Relaxed structures: Pm-3m HoTl(110) on Pnma TiSi(001)

6 cells of HoTl(110) on 5 of TiSi(001), with [1-11] along [100]; the film is strained by +0.6% and −0.8% in the plane and +0.3% along its normal. The learned potential PET-MAD placed the film on the substrate, for up to three pairs of terminations. DFT then relaxed up to 6 Å on each side of the interface, with the rest of the substrate held and the rest of the film rigid, and the same atoms of each slab alone.

The interface (30 Ho, 50 Si, 50 Ti and 30 Tl atoms), relaxed in r2SCAN+rVV10:
160
Lattice="0 6.4998 0 -18.1347 0 0 0 0 38.4" pbc="T T F"
Si -15.416 0.216 7.075
Si -11.789 0.216 7.075
Si -8.162 0.216 7.075
Si -4.535 0.216 7.075
Si -0.908 0.216 7.075
Ti -17.23 1.908 7.173
Ti -13.604 1.908 7.173
Ti -9.977 1.908 7.173
Ti -6.35 1.908 7.173
Ti -2.723 1.908 7.173
Si -15.417 3.554 8
Si -11.79 3.554 8
Si -8.163 3.554 8
Si -4.536 3.554 8
Si -0.909 3.554 8
Ti -17.23 5.382 8.235
Ti -13.603 5.382 8.235
Ti -9.976 5.382 8.235
Ti -6.349 5.382 8.235
Ti -2.722 5.382 8.235
Ti -15.416 1.163 9.523
Ti -11.789 1.163 9.523
Ti -8.162 1.163 9.523
Ti -4.535 1.163 9.523
Ti -0.908 1.163 9.523
Si -17.229 2.981 9.558
Si -13.602 2.981 9.558
Si -9.975 2.981 9.558
Si -6.348 2.981 9.558
Si -2.721 2.981 9.558
Si -17.229 6.213 10.634
Si -13.602 6.213 10.634
Si -9.975 6.213 10.634
Si -6.348 6.213 10.634
Si -2.721 6.213 10.634
Ti -15.415 4.403 10.683
Ti -11.788 4.403 10.683
Ti -8.161 4.403 10.683
Ti -4.534 4.403 10.683
Ti -0.907 4.403 10.683
Ti -17.228 2.107 11.971
Ti -13.601 2.107 11.971
Ti -9.974 2.107 11.971
Ti -6.347 2.107 11.971
Ti -2.72 2.107 11.971
Si -15.415 0.286 12.053
Si -11.787 0.286 12.053
Si -8.161 0.286 12.053
Si -4.534 0.286 12.053
Si -0.907 0.286 12.053
Si -15.415 3.536 13.103
Si -11.787 3.536 13.103
Si -8.161 3.536 13.103
Si -4.534 3.536 13.103
Si -0.907 3.536 13.103
Ti -17.227 5.349 13.173
Ti -13.599 5.353 13.176
Ti -9.974 5.361 13.197
Ti -6.348 5.351 13.185
Ti -2.72 5.352 13.191
Ti -15.422 1.139 14.445
Ti -4.52 1.137 14.478
Ti -0.9 1.143 14.496
Ti -11.796 1.154 14.476
Ti -8.172 1.15 14.477
Si -17.229 2.969 14.527
Si -13.602 2.967 14.531
Si -2.72 2.968 14.548
Si -9.978 2.969 14.563
Si -6.351 2.957 14.581
Ti -15.413 4.396 15.649
Ti -11.795 4.436 15.636
Si -17.243 6.193 15.588
Si -13.601 6.227 15.589
Si -9.995 6.241 15.625
Si -6.359 6.229 15.588
Si -2.692 6.203 15.618
Ti -8.18 4.385 15.721
Ti -4.534 4.394 15.692
Ti -0.907 4.351 15.741
Ti -17.189 2.1 16.881
Ti -13.631 2.107 16.904
Ti -2.717 2.118 16.93
Si -15.428 0.271 17.023
Ti -9.997 2.136 16.986
Ti -6.353 2.093 17.024
Si -11.81 0.322 17.145
Si -8.207 0.29 17.099
Si -4.504 0.272 17.07
Si -0.867 0.286 17.164
Si -11.862 3.524 17.973
Ti -6.388 5.276 17.954
Si -15.395 3.439 18.092
Ti -17.172 5.197 18.065
Ti -13.652 5.305 18.072
Ti -10.036 5.253 18.105
Ti -2.648 5.254 18.103
Si -0.891 3.314 18.203
Si -4.525 3.505 18.17
Si -8.146 3.426 18.25
Ho -8.499 0.738 19.947
Tl -15.238 1.027 19.926
Ho -0.218 0.959 19.929
Ho -12.033 1.554 19.904
Tl -5.557 0.767 19.977
Ho -2.962 2.676 20.412
Ho -6.173 3.939 20.516
Tl -12.075 5.035 20.48
Tl -0.127 4.283 20.641
Ho -15.208 4.355 20.728
Tl -9.287 3.724 20.755
Tl -2.958 5.927 20.82
Ho -13.761 0.3 22.975
Tl -10.762 1.392 22.982
Tl -7.723 5.809 22.962
Ho -4.814 0.427 23.071
Tl -1.66 1.359 23.107
Ho -16.846 2.491 23.069
Tl -16.761 5.849 23.137
Ho -7.791 2.49 23.203
Tl -13.676 3.369 23.18
Tl -4.712 3.58 23.217
Ho -10.762 4.742 23.207
Ho -1.675 4.648 23.297
Ho -9.201 0.336 25.798
Ho -0.134 0.336 25.798
Tl -15.246 1.419 25.798
Tl -6.178 1.419 25.798
Ho -12.223 2.502 25.798
Ho -3.156 2.502 25.798
Tl -9.201 3.585 25.798
Tl -0.134 3.585 25.798
Ho -15.246 4.669 25.798
Ho -6.178 4.669 25.798
Tl -12.223 5.752 25.798
Tl -3.156 5.752 25.798
Ho -13.732 0.34 28.469
Ho -4.665 0.34 28.469
Tl -10.709 1.43 28.475
Tl -1.641 1.43 28.475
Ho -16.755 2.507 28.469
Ho -7.687 2.507 28.469
Tl -13.731 3.596 28.475
Tl -4.664 3.596 28.475
Ho -10.71 4.673 28.469
Ho -1.642 4.673 28.469
Tl -16.753 5.763 28.475
Tl -7.686 5.763 28.475
Ho -9.202 0.342 31.168
Ho -0.134 0.342 31.168
Ho -12.224 2.509 31.168
Ho -3.157 2.509 31.168
Ho -15.247 4.675 31.168
Ho -6.179 4.675 31.168
Tl -15.246 1.422 31.275
Tl -6.179 1.422 31.275
Tl -9.201 3.589 31.275
Tl -0.134 3.589 31.275
Tl -12.224 5.755 31.275
Tl -3.156 5.755 31.275

The strained slab of Pm-3m HoTl(110) alone (30 Ho and 30 Tl atoms), relaxed in r2SCAN+rVV10:
60
Lattice="0 6.4998 0 -18.1347 0 0 0 0 24" pbc="T T F"
Tl -15.155 1.637 6.587
Tl -6.055 1.599 6.583
Tl -9.111 3.803 6.582
Tl -0.009 3.768 6.588
Tl -12.098 5.929 6.581
Tl -3.066 5.971 6.582
Ho -9.113 0.499 6.722
Ho -0.042 0.49 6.744
Ho -12.131 2.653 6.745
Ho -3.07 2.667 6.723
Ho -15.155 4.835 6.717
Ho -6.088 4.821 6.744
Ho -13.765 0.334 9.388
Ho -4.686 0.348 9.405
Tl -10.741 1.423 9.367
Tl -1.665 1.415 9.365
Ho -16.776 2.51 9.407
Ho -7.72 2.5 9.387
Tl -13.756 3.587 9.362
Tl -4.696 3.59 9.367
Ho -10.731 4.682 9.405
Ho -1.674 4.664 9.388
Tl -16.784 5.751 9.363
Tl -7.71 5.752 9.364
Ho -9.26 0.284 12.019
Ho -0.193 0.284 12.019
Tl -15.305 1.367 12.019
Tl -6.238 1.367 12.019
Ho -12.283 2.45 12.019
Ho -3.215 2.45 12.019
Tl -9.26 3.534 12.019
Tl -0.193 3.534 12.019
Ho -15.305 4.617 12.019
Ho -6.238 4.617 12.019
Tl -12.283 5.7 12.019
Tl -3.215 5.7 12.019
Ho -13.791 0.288 14.69
Ho -4.724 0.288 14.69
Tl -10.768 1.378 14.696
Tl -1.7 1.378 14.696
Ho -16.814 2.455 14.69
Ho -7.747 2.455 14.69
Tl -13.79 3.545 14.696
Tl -4.723 3.545 14.696
Ho -10.769 4.622 14.69
Ho -1.702 4.622 14.69
Tl -16.813 5.711 14.696
Tl -7.745 5.711 14.696
Ho -9.261 0.29 17.389
Ho -0.194 0.29 17.389
Ho -12.283 2.457 17.389
Ho -3.216 2.457 17.389
Ho -15.306 4.624 17.389
Ho -6.239 4.624 17.389
Tl -15.305 1.37 17.496
Tl -6.238 1.37 17.496
Tl -9.26 3.537 17.496
Tl -0.193 3.537 17.496
Tl -12.283 5.704 17.496
Tl -3.215 5.704 17.496
